Relaxed point defects in Li2CdSiTe2S2 (C2)

Each is one defect in a periodic cell, named by the atoms that it adds and removes. Nearby atoms may have rearranged, and its site needn't be the most stable one. Unless it was free, the lattice is the bulk crystal's, which may come from another functional.

S in place of one Li atom (Cd6Li11S13Si6Te12, charge -1), loosely relaxed in r2SCAN:
48
Lattice="-4.0656 8.8457 -5.3021 4.0656 8.8457 5.3021 4.7862 0 -10.476" pbc="T T T"
S 2.515 9.693 -13.263
Li 2.371 6.075 -12.251
Li 2.63 11.748 -12.119
Te 0.341 7.68 -11.349
Te 2.678 4.798 -9.772
Te 2.73 10.662 -9.633
Li 0.803 8.855 -8.872
S -1.151 10.285 -8.591
S 5.307 7.341 -8.519
S 5.328 13.301 -8.448
S 4.779 1.709 -8.339
Si 3.612 6.209 -7.896
Si 3.647 12.13 -7.827
S 1.927 7.355 -7.259
S 1.911 13.219 -7.234
Li 6.423 8.825 -6.94
Li 0.035 11.692 -6.918
Li -0.108 6.056 -6.831
Te 4.531 4.678 -6.105
Te -1.939 7.91 -5.979
Te 4.627 10.654 -6.03
Cd 2.39 2.955 -5.334
Cd 2.559 8.873 -5.223
Cd 2.376 14.773 -5.215
Te 0.349 4.71 -4.476
Te 6.702 7.589 -4.472
Te 0.521 10.599 -4.455
Li 4.894 5.769 -3.604
Li 4.864 11.863 -3.585
S 3.023 7.231 -3.222
S 3.008 13.331 -3.157
Si 1.226 0.287 -2.651
Si 1.306 12.134 -2.659
Si 1.296 6.131 -2.608
Si 7.365 9.057 -2.546
S -0.363 7.301 -2.098
S -0.385 13.301 -2.053
S 5.681 10.218 -1.978
Li 3.814 8.783 -1.574
Te 2.188 4.626 -0.771
Te 2.095 10.672 -0.753
Cd -0.053 3.022 -0.176
Cd -0.038 8.901 -0.127
Cd 0.151 14.863 -0.033
Te 4.33 7.638 0.855
Li 2.431 5.858 1.684
Li 2.456 11.86 1.669
S 3.544 10.276 3.174

S in place of one Li atom (Cd6Li11S13Si6Te12, charge +2, atomic moments summing to 0.6 μB), loosely relaxed in r2SCAN:
48
Lattice="-4.0656 8.8457 -5.3021 4.0656 8.8457 5.3021 4.7862 0 -10.476" pbc="T T T"
S 1.09 10.342 -13.955
Li 2.323 6.089 -12.29
Li 2.253 11.647 -12.274
Te 0.428 7.81 -11.404
Cd 4.576 3.084 -10.531
Cd 4.591 14.79 -10.468
Cd 4.793 9.179 -10.124
Te 2.563 4.887 -9.807
Te 2.564 10.723 -9.654
Li 0.706 8.883 -8.867
S -1.219 10.362 -8.578
S 5.287 7.348 -8.444
S 5.189 13.335 -8.432
Si 3.508 0.383 -7.957
Si 3.551 6.22 -7.919
Si 3.519 12.151 -7.818
S 1.872 7.38 -7.295
S 1.79 13.186 -7.1
Li -0.01 5.916 -6.964
Li 6.429 8.849 -6.894
Li -0.216 11.788 -6.934
Te -2.098 7.668 -6.261
Te 4.487 4.7 -6.14
Te 4.578 10.694 -6.055
Cd 2.36 3.036 -5.343
Cd 2.81 8.676 -5.34
Cd 2.471 14.87 -5.267
Te 0.263 4.816 -4.464
Te 6.614 7.701 -4.43
Te 0.588 10.42 -4.351
Li 4.948 5.736 -3.584
Li 4.852 11.853 -3.575
S -0.942 8.818 -3.261
S 3.1 7.259 -3.22
S 2.861 13.224 -3.207
Si 1.105 0.474 -2.688
Si 1.401 6.133 -2.688
Si 1.234 12.114 -2.442
S 5.849 10.315 -2.003
S -0.557 13.127 -1.994
S -0.169 7.477 -1.865
Li 4.035 8.8 -1.576
Te 2.034 4.747 -0.717
Te 2.177 10.654 -0.645
Te 4.364 7.605 0.965
Li 2.39 5.87 1.784
Li 2.368 11.967 1.75
S 3.457 10.389 3.209

S in place of one Si atom (Cd6Li12S13Si5Te12, charge +2), loosely relaxed in r2SCAN:
48
Lattice="-4.0656 8.8457 -5.3021 4.0656 8.8457 5.3021 4.7862 0 -10.476" pbc="T T T"
S 1.124 10.619 -13.737
Li 2.622 5.733 -12.58
Li 2.41 11.898 -12.112
Te 0.979 7.004 -10.824
Cd 4.688 9.065 -10.595
Cd 4.685 14.658 -10.599
Te 2.55 5.015 -9.672
Te 2.569 10.696 -9.696
Li 0.843 8.831 -8.76
S 5.271 7.511 -8.634
S 5.269 13.186 -8.572
S -1.125 10.211 -8.402
S 3.592 0.599 -7.85
Si 3.586 6.521 -7.866
Si 3.589 12.098 -7.854
S 1.905 7.508 -7.086
S 1.911 13.189 -7.138
Li 6.331 8.828 -6.957
Li -0.086 6.038 -6.88
Li -0.037 11.782 -6.849
Te 4.625 5.004 -6.067
Te -2.124 7.671 -5.968
Te 4.61 10.693 -6.014
Cd 2.496 9.051 -5.119
Cd 2.496 14.67 -5.115
Cd 2.165 2.877 -4.955
Te 6.199 6.983 -4.909
Te 0.287 4.826 -4.435
Te 0.28 10.61 -4.445
Li -1.735 8.988 -3.579
Li 4.784 11.902 -3.602
S 2.929 7.424 -3.155
Li 4.565 5.724 -3.148
S 2.923 13.231 -3.07
Si 1.196 0.213 -2.614
Si 1.198 6.328 -2.616
Si 1.202 12.075 -2.623
S -0.52 13.228 -2.175
S -0.527 7.433 -2.079
S 6.064 10.624 -1.966
Li 4.133 8.989 -1.657
Te 2.105 4.826 -0.792
Te 2.121 10.617 -0.793
Cd 0.226 2.874 -0.271
Te 4.514 7.677 0.737
Li 2.477 6.042 1.649
Li 2.431 11.778 1.62
S 3.516 10.208 3.175

S in place of one Si atom (Cd6Li12S13Si5Te12, charge +1, atomic moments summing to 0.6 μB), loosely relaxed in r2SCAN:
48
Lattice="-4.0656 8.8457 -5.3021 4.0656 8.8457 5.3021 4.7862 0 -10.476" pbc="T T T"
S 1.195 10.546 -13.719
Li 2.42 5.842 -12.284
Li 2.433 11.847 -12.091
Te 0.665 7.46 -11.086
Te 2.739 4.785 -9.698
Te 2.622 10.682 -9.66
Li 0.809 8.832 -8.798
S 5.303 7.46 -8.643
S 5.304 13.219 -8.494
S -1.134 10.236 -8.378
Si 3.611 6.391 -7.984
S 3.568 0.627 -7.888
Si 3.617 12.101 -7.827
S 1.921 7.402 -7.208
S 1.922 13.177 -7.119
Li 6.371 8.819 -6.978
Li -0.084 5.991 -6.937
Li -0.013 11.76 -6.837
Te 4.662 4.975 -6.092
Te -2.096 7.655 -5.993
Te 4.593 10.639 -6.007
Cd 2.463 8.965 -5.225
Cd 2.488 14.804 -5.16
Cd 2.232 2.914 -4.962
Te 6.214 6.967 -4.901
Te 0.315 4.82 -4.457
Te 0.286 10.558 -4.444
Li -1.739 8.906 -3.563
Li 4.833 11.929 -3.629
S 2.919 7.432 -3.181
S 2.918 13.241 -3.166
Li 4.577 5.732 -3.118
Si 1.222 12.069 -2.661
Si 1.166 0.279 -2.569
Si 1.207 6.305 -2.609
S -0.504 13.203 -2.167
S -0.533 7.384 -2.056
S 6.036 10.629 -1.95
Li 4.116 8.981 -1.635
Te 2.154 4.791 -0.827
Te 2.137 10.656 -0.79
Cd 0.046 3.078 -0.101
Cd -0.067 9.03 -0.123
Cd -0.069 14.634 -0.097
Te 4.419 7.725 0.811
Li 2.476 5.982 1.635
Li 2.475 11.813 1.674
S 3.528 10.284 3.295

Te in place of one Li atom (Cd6Li11S12Si6Te13, charge +1), loosely relaxed in r2SCAN:
48
Lattice="-4.0656 8.8457 -5.3021 4.0656 8.8457 5.3021 4.7862 0 -10.476" pbc="T T T"
Li 2.398 5.909 -12.215
Li 2.345 11.812 -12.083
Te 0.502 7.806 -11.425
Cd 4.881 9.065 -10.201
Te 2.656 4.762 -9.723
Te 2.656 10.677 -9.592
Li 0.751 8.853 -8.862
S -1.195 10.294 -8.668
S 5.084 1.764 -8.537
S 5.349 7.318 -8.374
S 5.27 13.286 -8.43
Si 3.52 0.412 -7.931
Si 3.609 6.193 -7.868
Si 3.574 12.15 -7.8
S 1.867 7.308 -7.321
S 1.846 13.231 -7.171
Li -0.076 11.685 -7.064
Li -0.122 5.916 -6.996
Li 6.382 8.884 -6.837
Te -1.97 7.77 -6.267
Te 4.493 4.752 -6.005
Te 4.465 10.645 -5.979
Cd 2.352 3.068 -5.302
Cd 2.475 8.755 -5.309
Cd 2.42 14.863 -5.277
Te 0.255 4.822 -4.459
Te 6.77 7.702 -4.416
Te 0.247 10.475 -4.366
Li 4.828 11.847 -3.553
Li 4.929 5.893 -3.532
S 2.839 13.21 -3.292
S 2.991 7.32 -3.237
Si 1.165 0.304 -2.783
Te -1.638 9.017 -2.779
Si 1.362 6.115 -2.619
Si 1.159 12.135 -2.556
S 5.876 10.331 -1.987
S -0.537 13.262 -1.997
Li 3.98 8.886 -1.7
S -0.212 7.159 -1.605
Te 2.221 4.619 -0.793
Te 2.149 10.682 -0.773
Cd -0.087 3.079 -0.29
Cd 0.087 14.88 -0.014
Te 4.341 7.67 0.693
Li 2.487 5.903 1.653
Li 2.418 11.883 1.664
S 3.499 10.275 3.114

Te in place of one Li atom (Cd6Li11S12Si6Te13, charge +3), loosely relaxed in r2SCAN:
48
Lattice="-4.0656 8.8457 -5.3021 4.0656 8.8457 5.3021 4.7862 0 -10.476" pbc="T T T"
Li 2.375 5.846 -12.215
Li 2.221 11.847 -12.114
Te 0.527 7.776 -11.483
Cd 4.731 8.967 -10.352
Cd 4.518 14.661 -10.364
Te 2.532 4.791 -9.703
Te 2.594 10.659 -9.677
Li 0.755 8.83 -8.893
S 5.063 1.753 -8.612
S 5.254 7.339 -8.461
S -1.156 10.308 -8.535
S 5.248 13.213 -8.412
Si 3.492 0.368 -7.93
Si 3.538 6.22 -7.888
Si 3.538 12.079 -7.822
S 1.817 7.343 -7.295
S 1.856 13.226 -7.171
Li -0.117 11.837 -7.035
Li 0.051 5.774 -6.908
Li 6.354 8.875 -6.926
Te -2.095 7.654 -6.106
Te 4.462 4.787 -6.033
Te 4.48 10.633 -5.992
Cd 2.402 3.035 -5.27
Cd 2.602 8.686 -5.301
Cd 2.549 14.825 -5.291
Te 0.4 10.568 -4.504
Te 0.297 4.721 -4.412
Te 6.664 7.74 -4.448
Li 4.903 5.864 -3.521
Te -1.717 8.918 -3.488
Li 4.782 11.767 -3.515
S 3.011 7.324 -3.191
S 2.832 13.201 -3.207
Si 1.146 0.481 -2.658
Si 1.366 6.127 -2.633
Si 1.178 12.106 -2.469
S -0.576 13.179 -1.993
S -0.345 7.217 -1.907
S 5.884 10.293 -1.928
Li 4.037 8.778 -1.529
Te 2.197 4.753 -0.719
Te 2.107 10.575 -0.735
Cd -0.14 3.296 -0.249
Te 4.458 7.568 1.047
Li 2.391 11.833 1.666
Li 2.379 5.9 1.775
S 3.489 10.36 3.257

Te in place of one Li atom (Cd6Li11S12Si6Te13, charge -1), loosely relaxed in r2SCAN:
48
Lattice="-4.0656 8.8457 -5.3021 4.0656 8.8457 5.3021 4.7862 0 -10.476" pbc="T T T"
S 1.121 10.299 -13.733
Li 2.416 11.707 -12.2
Li 2.1 6.025 -12.116
Te 0.126 7.675 -11.234
Cd 4.573 9.125 -10.544
Te 2.641 4.724 -9.682
Te 2.518 10.789 -9.567
Li 0.688 8.852 -8.845
S -1.243 10.31 -8.657
S 5.197 7.448 -8.508
S 5.28 13.32 -8.475
Si 3.492 0.303 -7.869
Si 3.551 6.257 -7.893
Si 3.568 12.235 -7.811
S 1.847 7.383 -7.261
S 1.868 13.378 -7.253
Li 0.167 11.662 -7.125
Li -0.158 6.079 -6.87
Li 6.364 8.93 -6.941
Te 4.527 4.729 -6.126
Te -1.991 7.939 -6.106
Te 4.509 10.718 -6.012
Cd 2.416 2.982 -5.403
Cd 2.412 8.91 -5.231
Cd 2.116 14.833 -5.134
Te 0.356 4.722 -4.548
Te 6.753 7.716 -4.483
Te 0.365 10.72 -4.55
Li 4.951 5.901 -3.682
Li 4.772 11.884 -3.538
S 3.012 7.26 -3.273
S 2.897 13.371 -3.153
Si 1.106 0.364 -2.709
Si 1.201 12.161 -2.687
Si 1.494 5.908 -2.649
Te -1.459 8.276 -2.569
S 5.815 10.268 -2.035
S -0.516 13.268 -2.049
Li 3.906 8.827 -1.641
S -0.04 6.625 -1.415
Te 2.352 4.428 -0.799
Te 2.035 10.655 -0.827
Cd 0.091 14.9 -0.067
Cd -0.006 2.993 -0.021
Te 4.096 7.732 0.845
Li 2.435 11.897 1.616
Li 2.275 5.859 1.651
S 3.488 10.394 3.202

Te in place of one Li atom (Cd6Li11S12Si6Te13, charge -3), loosely relaxed in r2SCAN:
48
Lattice="-4.0656 8.8457 -5.3021 4.0656 8.8457 5.3021 4.7862 0 -10.476" pbc="T T T"
Li 2.187 6.271 -12.588
Li 2.466 11.899 -11.972
Te 0.381 7.757 -11.248
Cd 4.815 8.882 -10.345
Cd 4.528 14.795 -10.25
Te 2.711 4.919 -9.712
Te 2.652 10.545 -9.573
Li 0.512 8.877 -8.752
S 5.468 7.303 -8.387
S 5.232 13.096 -8.345
Si 3.832 0.271 -8.056
S 4.918 2.157 -8.12
Si 3.721 6.226 -7.79
Si 3.531 12.02 -7.703
Li 0.363 5.633 -7.175
S 2.039 7.379 -7.238
Te -1.336 7.74 -6.974
S 1.891 13.174 -7.027
Li -0.018 11.669 -6.837
Li 6.512 8.764 -6.743
Te 4.479 10.469 -5.957
Te 4.506 4.804 -5.872
Cd 2.215 3.137 -5.59
Cd 2.288 8.87 -5.119
Cd 2.469 15.03 -4.803
Te 0.171 4.883 -4.45
Te 6.334 7.661 -4.278
Te 0.129 10.497 -4.269
Te -2.947 8.166 -4.231
Li 5.023 11.753 -3.632
S 2.814 1.829 -3.472
Li 4.745 5.773 -3.261
S 2.867 7.274 -3.157
S 2.965 13.036 -3.23
Si 1.302 0.456 -2.898
Si 1.191 12.045 -2.581
Si 1.165 6.194 -2.498
S 5.918 10.236 -2.066
S -0.413 13.339 -1.956
S -0.437 7.304 -1.803
Li 4.008 8.909 -1.791
Te 2.169 4.64 -0.761
Te 2.116 10.603 -0.715
Cd 0 3.001 0.001
Te 4.232 7.822 0.672
Li 2.58 5.886 1.67
Li 2.483 11.81 1.749
S 3.627 10.245 3.29

Te in place of one Li atom (Cd6Li11S12Si6Te13, charge +2, atomic moments summing to 0.6 μB), loosely relaxed in r2SCAN:
48
Lattice="-4.0656 8.8457 -5.3021 4.0656 8.8457 5.3021 4.7862 0 -10.476" pbc="T T T"
Li 2.374 5.862 -12.225
Li 2.252 11.838 -12.117
Te 0.507 7.787 -11.476
Cd 4.687 14.773 -10.433
Cd 4.814 9 -10.26
Te 2.58 4.779 -9.719
Te 2.625 10.656 -9.656
Li 0.757 8.831 -8.892
S 5.039 1.765 -8.587
S -1.182 10.268 -8.59
S 5.298 7.31 -8.408
S 5.247 13.242 -8.433
Si 3.486 0.392 -7.944
Si 3.562 6.195 -7.874
Si 3.548 12.105 -7.823
S 1.839 7.329 -7.307
S 1.84 13.21 -7.176
Li -0.107 11.739 -7.04
Li -0.034 5.85 -6.926
Li 6.353 8.865 -6.874
Te -2.045 7.672 -6.15
Te 4.448 4.759 -6.009
Te 4.461 10.632 -5.995
Cd 2.36 3.021 -5.272
Cd 2.536 8.726 -5.302
Cd 2.473 14.831 -5.291
Te 0.261 4.759 -4.428
Te 6.693 7.707 -4.433
Te 0.329 10.526 -4.425
Li 4.9 5.864 -3.521
Li 4.789 11.812 -3.542
S 2.986 7.315 -3.214
S 2.83 13.223 -3.234
Te -1.678 9.007 -3.047
Si 1.147 0.361 -2.696
Si 1.355 6.108 -2.624
Si 1.164 12.124 -2.512
S 5.858 10.31 -1.965
S -0.568 13.216 -1.996
S -0.294 7.178 -1.744
Li 3.994 8.83 -1.615
Te 2.19 4.662 -0.762
Te 2.116 10.628 -0.75
Cd -0.136 3.183 -0.282
Te 4.379 7.62 0.851
Li 2.434 5.889 1.703
Li 2.391 11.843 1.674
S 3.482 10.292 3.19

Te in place of one Li atom (Cd6Li11S12Si6Te13, charge -2, atomic moments summing to 0.5 μB), loosely relaxed in r2SCAN:
48
Lattice="-4.0656 8.8457 -5.3021 4.0656 8.8457 5.3021 4.7862 0 -10.476" pbc="T T T"
Li 2.295 6.249 -12.51
Li 2.368 11.719 -12.058
Te 0.334 7.778 -11.29
Cd 4.726 3.007 -10.46
Cd 4.501 14.532 -10.356
Te 2.712 4.911 -9.767
Te 2.7 10.534 -9.597
Li 0.643 8.923 -8.83
S 5.498 7.341 -8.374
S 4.964 1.765 -8.257
S 5.196 13.095 -8.262
Si 3.755 6.225 -7.852
Si 3.399 0.448 -7.785
Si 3.544 11.942 -7.682
S 2.076 7.355 -7.263
Li 0.168 5.823 -7.06
S 1.821 13.069 -7.108
Li -0.109 11.549 -6.853
Te -1.077 8.147 -6.804
Li 6.568 8.787 -6.712
Te 4.57 4.773 -5.983
Te 4.494 10.463 -5.89
Cd 2.174 3.373 -5.483
Cd 2.39 14.809 -5.221
Cd 2.333 8.812 -5.104
Te 0.121 4.961 -4.403
Te -2.752 7.705 -4.395
Te 0.216 10.494 -4.271
Te 6.435 7.706 -4.194
S 2.861 1.857 -3.605
Li 4.889 11.914 -3.636
Li 4.784 5.74 -3.373
S 2.891 13.243 -3.192
S 2.931 7.244 -3.131
Si 1.365 0.533 -2.884
Si 1.198 12.063 -2.593
Si 1.194 6.217 -2.458
S -0.544 13.196 -2.022
S 5.716 10.424 -1.949
S -0.362 7.397 -1.77
Li 3.928 8.883 -1.665
Te 2.155 4.617 -0.731
Te 2.157 10.716 -0.681
Cd 0.135 8.936 0.156
Te 4.356 7.748 0.785
Li 2.565 5.884 1.668
Li 2.467 11.862 1.794
S 3.655 10.283 3.261

Te in place of one Cd atom (Cd5Li12S12Si6Te13, charge +2), loosely relaxed in r2SCAN:
48
Lattice="-4.0656 8.8457 -5.3021 4.0656 8.8457 5.3021 4.7862 0 -10.476" pbc="T T T"
S 1.249 10.259 -13.559
Li 2.313 5.958 -12.274
Li 2.445 11.861 -12.079
Te 0.436 7.682 -11.272
Te 4.771 2.881 -10.476
Te 2.733 4.803 -9.724
Te 2.659 10.648 -9.664
Li 0.791 8.881 -8.816
S 5.334 7.399 -8.47
S -1.146 10.313 -8.531
S 5.261 13.27 -8.452
Si 3.562 12.132 -7.851
Si 3.53 0.269 -7.796
Si 3.672 6.28 -7.799
S 1.897 7.32 -7.288
S 1.852 13.275 -7.268
Li -0.069 5.92 -6.899
Li 6.361 8.879 -6.853
Li -0.022 11.783 -6.923
Te -1.96 7.719 -6.08
Te 4.536 4.734 -6.037
Te 4.495 10.658 -6.014
Cd 2.397 3.033 -5.239
Cd 2.397 8.91 -5.232
Cd 2.397 14.759 -5.237
Te 0.296 10.656 -4.455
Te 0.254 4.735 -4.442
Te 6.749 7.72 -4.394
Li 4.863 5.916 -3.58
Li -1.571 8.875 -3.62
Li 4.826 11.792 -3.552
S 2.897 7.312 -3.18
S 2.94 13.274 -3.207
Si 1.265 0.268 -2.681
Si 1.117 6.278 -2.678
Si 1.23 12.133 -2.623
S -0.543 7.395 -2.004
S -0.468 13.274 -2.024
S 5.939 10.314 -1.948
Li 4.003 8.882 -1.66
Te 2.06 4.793 -0.752
Te 2.133 10.646 -0.812
Cd 0.003 8.991 0
Cd 0.003 14.809 0.001
Te 4.354 7.681 0.795
Li 2.35 11.858 1.604
Li 2.474 5.959 1.798
S 3.546 10.26 3.082

Te in place of one Si atom (Cd6Li12S12Si5Te13, charge +2), loosely relaxed in r2SCAN:
48
Lattice="-4.0656 8.8457 -5.3021 4.0656 8.8457 5.3021 4.7862 0 -10.476" pbc="T T T"
S 1.306 10.487 -13.807
Li 2.654 5.697 -12.523
Li 2.423 11.871 -12.146
Te 0.936 7.094 -10.928
Cd 4.68 9.074 -10.569
Te 2.571 10.722 -9.69
Te 2.583 4.962 -9.622
Li 0.828 8.85 -8.79
S 5.278 7.523 -8.609
S 5.274 13.216 -8.565
S -1.127 10.251 -8.442
Te 3.594 0.172 -7.855
Si 3.591 6.509 -7.871
Si 3.593 12.124 -7.852
S 1.904 7.518 -7.121
S 1.911 13.218 -7.141
Li -0.06 6.037 -6.89
Li 6.354 8.845 -6.932
Li -0.034 11.787 -6.875
Te 4.595 4.959 -6.111
Te -2.081 7.68 -6.012
Te 4.615 10.715 -6.019
Cd 2.505 9.061 -5.153
Cd 2.468 14.712 -5.114
Cd 2.248 2.974 -5.005
Te 6.22 7.034 -4.838
Te 0.322 10.659 -4.464
Te 0.275 4.834 -4.438
Li -1.57 8.944 -3.646
Li 4.773 11.874 -3.564
Li 4.524 5.688 -3.182
S 2.921 7.423 -3.183
S 2.928 13.262 -3.083
Si 1.195 0.27 -2.609
Si 1.2 6.328 -2.614
Si 1.203 12.116 -2.625
S -0.525 13.258 -2.167
S -0.521 7.426 -2.055
S 5.883 10.487 -1.89
Li 3.969 8.942 -1.588
Te 2.119 4.827 -0.795
Te 2.081 10.667 -0.776
Cd 0.115 3.001 -0.204
Cd -0.075 14.694 -0.125
Te 4.472 7.688 0.788
Li 2.435 11.785 1.646
Li 2.454 6.037 1.651
S 3.522 10.256 3.227

Li in place of one S atom (Cd6Li13S11Si6Te12, charge +3), loosely relaxed in r2SCAN:
48
Lattice="-4.0656 8.8457 -5.3021 4.0656 8.8457 5.3021 4.7862 0 -10.476" pbc="T T T"
Li 2.355 5.973 -12.202
Li 2.576 11.937 -11.996
Te 0.447 7.725 -11.291
Cd 4.805 9.006 -10.369
Cd 4.816 14.687 -10.397
Li 4.761 0.385 -10.281
Te 2.621 4.775 -9.68
Te 2.656 10.675 -9.624
Li 0.797 8.874 -8.76
S -1.115 10.325 -8.453
S 5.291 7.354 -8.424
S 5.326 13.271 -8.384
Si 3.573 6.249 -7.841
Si 3.591 12.168 -7.814
S 1.861 7.345 -7.206
S 1.916 13.354 -7.25
Li 6.282 8.955 -6.958
Li 0.092 11.818 -6.953
Li -0.029 5.903 -6.764
Te 4.499 4.651 -6.106
Te -2.012 7.723 -5.994
Te 4.5 10.705 -5.989
Cd 2.38 9.015 -5.284
Cd 2.387 3.085 -5.087
Cd 2.297 14.726 -5.109
Te 6.661 7.635 -4.403
Te 0.295 10.802 -4.421
Te 0.285 4.775 -4.27
Li -0.741 8.531 -3.753
Li 4.656 5.773 -3.575
Li 4.788 11.814 -3.549
S 2.947 7.472 -3.274
S 2.969 13.31 -3.103
Si 1.248 0.361 -2.606
Si 1.324 6.313 -2.547
Si 1.249 12.187 -2.54
Si 7.073 8.739 -2.267
S -0.449 13.367 -2.022
S 5.873 10.342 -1.874
S -0.409 7.334 -1.829
Li 3.848 8.905 -1.571
Te 2.377 4.865 -0.781
Te 2.11 10.724 -0.697
Cd -0.062 3.702 -0.587
Te 4.357 7.76 0.899
Li 2.447 5.982 1.735
Li 2.406 11.809 1.772
S 3.593 10.325 3.422

Li in place of one S atom (Cd6Li13S11Si6Te12, charge -1), loosely relaxed in r2SCAN:
48
Lattice="-4.0656 8.8457 -5.3021 4.0656 8.8457 5.3021 4.7862 0 -10.476" pbc="T T T"
Si -0.292 9.078 -13.129
Li 2.435 11.892 -12.406
Li 2.361 5.892 -12.141
Te 0.355 7.491 -11.21
Cd 4.765 8.843 -10.49
Cd 4.743 14.855 -10.461
Te 2.687 10.662 -9.817
Te 2.802 4.703 -9.701
Li 0.814 8.863 -8.927
S -1.134 10.269 -8.511
S 5.315 13.261 -8.497
S 5.28 7.371 -8.418
Li 3.691 2.85 -7.966
Si 3.544 6.239 -7.888
Si 3.608 12.116 -7.934
S 1.867 7.408 -7.273
S 1.873 13.178 -7.296
Li -0.087 5.99 -6.962
Li -0.12 11.835 -6.941
Li 6.537 8.866 -6.832
Te 4.558 10.665 -6.111
Te 4.455 4.687 -6.049
Te -1.987 7.749 -6.02
Cd 2.41 9.03 -5.329
Cd 2.274 2.951 -5.169
Cd 2.308 14.678 -5.194
Te 0.273 4.806 -4.507
Te 6.689 7.625 -4.358
Te 0.289 10.657 -4.44
Li -1.846 9.064 -3.59
Li 4.864 11.797 -3.576
Li 4.752 5.888 -3.489
S 2.897 7.484 -3.346
S 2.927 13.195 -3.164
Si 1.207 6.342 -2.714
Si 1.174 0.342 -2.605
Si 1.2 12.103 -2.579
S -0.557 7.428 -2.121
S -0.459 13.325 -2.035
S 5.962 10.27 -1.941
Li 4.004 8.864 -1.626
Te 2.15 4.908 -0.935
Te 2.08 10.613 -0.738
Cd 0.78 2.616 0.532
Te 4.33 7.679 0.878
Li 2.376 5.882 1.619
Li 2.512 11.821 1.76
S 3.65 10.382 3.366

Li in place of one S atom (Cd6Li13S11Si6Te12, charge -3), loosely relaxed in r2SCAN:
48
Lattice="-4.0656 8.8457 -5.3021 4.0656 8.8457 5.3021 4.7862 0 -10.476" pbc="T T T"
Li 2.209 9.534 -13.655
Li 2.333 12.27 -12.591
Li 2.228 6.021 -12.027
Te 0.028 7.387 -11.236
Te 2.239 10.3 -10.967
Cd 4.571 8.976 -10.557
Cd 4.692 14.793 -10.248
Cd 4.966 2.719 -9.641
Te 2.688 4.885 -9.584
Li 0.777 8.912 -9.154
S -1.174 10.31 -8.492
S 5.132 7.598 -8.415
S 5.37 13.338 -8.328
Si 3.582 11.943 -8.053
Si 3.684 0.249 -7.907
Si 3.451 6.411 -7.809
S 1.765 13.08 -7.333
S 1.764 7.628 -7.208
Li -0.217 6.126 -6.938
Li -0.181 11.828 -6.86
Li 6.397 9.028 -6.764
Te 4.441 4.866 -6.046
Te -2.145 7.888 -5.864
Te 4.615 10.867 -5.846
Cd 2.495 2.905 -5.359
Cd 2.561 9.223 -5.26
Cd 2.039 14.544 -5.274
Te 0.422 4.751 -4.537
Te 6.577 7.608 -4.437
Li 0.146 7.927 -4.339
Te 0.199 10.68 -4.324
Li 4.778 5.866 -3.476
Li 4.912 11.936 -3.382
S 2.855 7.453 -3.261
S 2.854 13.261 -3.112
Si 1.109 0.451 -2.555
Si 1.28 6.161 -2.578
Si 1.153 12.166 -2.486
S -0.481 7.276 -2.127
S 5.915 10.241 -1.982
S -0.448 13.472 -1.997
Li 3.981 8.891 -1.57
Te 2.046 4.792 -0.716
Te 2.011 10.652 -0.667
Te 4.241 7.757 0.969
Li 2.247 6.1 1.729
Li 2.494 11.962 1.752
S 3.569 10.484 3.373

Li in place of one S atom (Cd6Li13S11Si6Te12, charge +2, atomic moments summing to 0.5 μB), loosely relaxed in r2SCAN:
48
Lattice="-4.0656 8.8457 -5.3021 4.0656 8.8457 5.3021 4.7862 0 -10.476" pbc="T T T"
Li 2.315 5.997 -12.184
Li 2.534 11.916 -12.013
Te 0.454 7.758 -11.321
Cd 4.793 8.99 -10.381
Cd 4.729 14.748 -10.393
Li 4.706 0.376 -10.223
Te 2.607 4.776 -9.679
Te 2.657 10.675 -9.619
Li 0.788 8.853 -8.808
S -1.121 10.33 -8.455
S 5.282 7.352 -8.43
S 5.319 13.28 -8.402
Si 3.574 6.235 -7.839
Si 3.596 12.171 -7.808
S 1.861 7.342 -7.215
S 1.919 13.339 -7.223
Li 6.297 8.884 -6.88
Li 0.069 11.823 -6.942
Li -0.04 5.901 -6.757
Te 4.486 4.65 -6.087
Te -2.012 7.729 -5.967
Te 4.512 10.698 -5.987
Cd 2.401 8.99 -5.274
Cd 2.362 3.01 -5.187
Cd 2.411 14.821 -5.15
Te 6.614 7.623 -4.398
Te 0.311 10.774 -4.421
Te 0.293 4.733 -4.29
Li -0.949 8.638 -3.658
Li 4.707 5.79 -3.558
Li 4.802 11.806 -3.506
S 2.945 7.44 -3.267
S 2.958 13.321 -3.115
Si 1.253 0.36 -2.589
Si 1.309 6.286 -2.572
Si 7.433 9.086 -2.485
Si 1.256 12.181 -2.54
S -0.455 13.334 -2.001
S -0.418 7.316 -1.855
S 5.819 10.306 -1.884
Li 3.925 8.85 -1.565
Te 2.364 4.876 -0.768
Te 2.119 10.682 -0.716
Cd -0.063 3.652 -0.54
Te 4.366 7.739 0.932
Li 2.454 5.973 1.766
Li 2.385 11.79 1.759
S 3.588 10.315 3.429

Li in place of one Te atom (Cd6Li13S12Si6Te11, charge +1), loosely relaxed in r2SCAN:
48
Lattice="-4.0656 8.8457 -5.3021 4.0656 8.8457 5.3021 4.7862 0 -10.476" pbc="T T T"
S 1.173 10.488 -13.695
Li 2.91 11.542 -12.299
Li 2.415 5.965 -12.201
Te 0.471 7.74 -11.322
Cd 4.776 14.83 -10.379
Cd 4.807 8.916 -10.346
Te 2.719 4.864 -9.719
Te 2.654 10.75 -9.734
Li 0.898 8.876 -8.839
S 5.339 7.396 -8.369
S 5.297 13.285 -8.403
S -1.107 10.23 -8.349
Si 3.611 0.353 -7.815
Si 3.579 12.156 -7.847
Li 3.66 3.444 -7.575
Si 3.732 6.134 -7.567
S 1.926 7.38 -7.275
S 1.869 13.306 -7.278
Li 0.018 5.995 -6.929
Li 6.38 8.946 -6.875
Li -0.021 11.855 -6.851
Te 4.435 10.661 -6.021
Te -1.94 7.673 -5.938
Cd 2.315 8.907 -5.276
Cd 2.411 14.831 -5.251
Cd 1.701 2.541 -4.857
Te 0.286 4.822 -4.424
Te 6.745 7.789 -4.39
Te 0.282 10.716 -4.366
Li 4.85 11.937 -3.668
Li 4.882 5.933 -3.584
Li -1.637 8.933 -3.539
S 2.958 7.363 -3.261
S 2.95 13.343 -3.199
Si 1.252 6.28 -2.572
Si 1.247 12.226 -2.587
Si 1.228 0.259 -2.475
S -0.442 7.435 -1.996
S -0.451 13.401 -2.016
S 6.016 10.48 -1.946
Li 4.004 8.952 -1.7
Te 2.159 4.795 -0.763
Te 2.13 10.71 -0.76
Cd -0.032 3.144 -0.119
Te 4.424 7.787 0.85
Li 2.479 6.047 1.673
Li 2.421 11.846 1.736
S 3.592 10.308 3.295
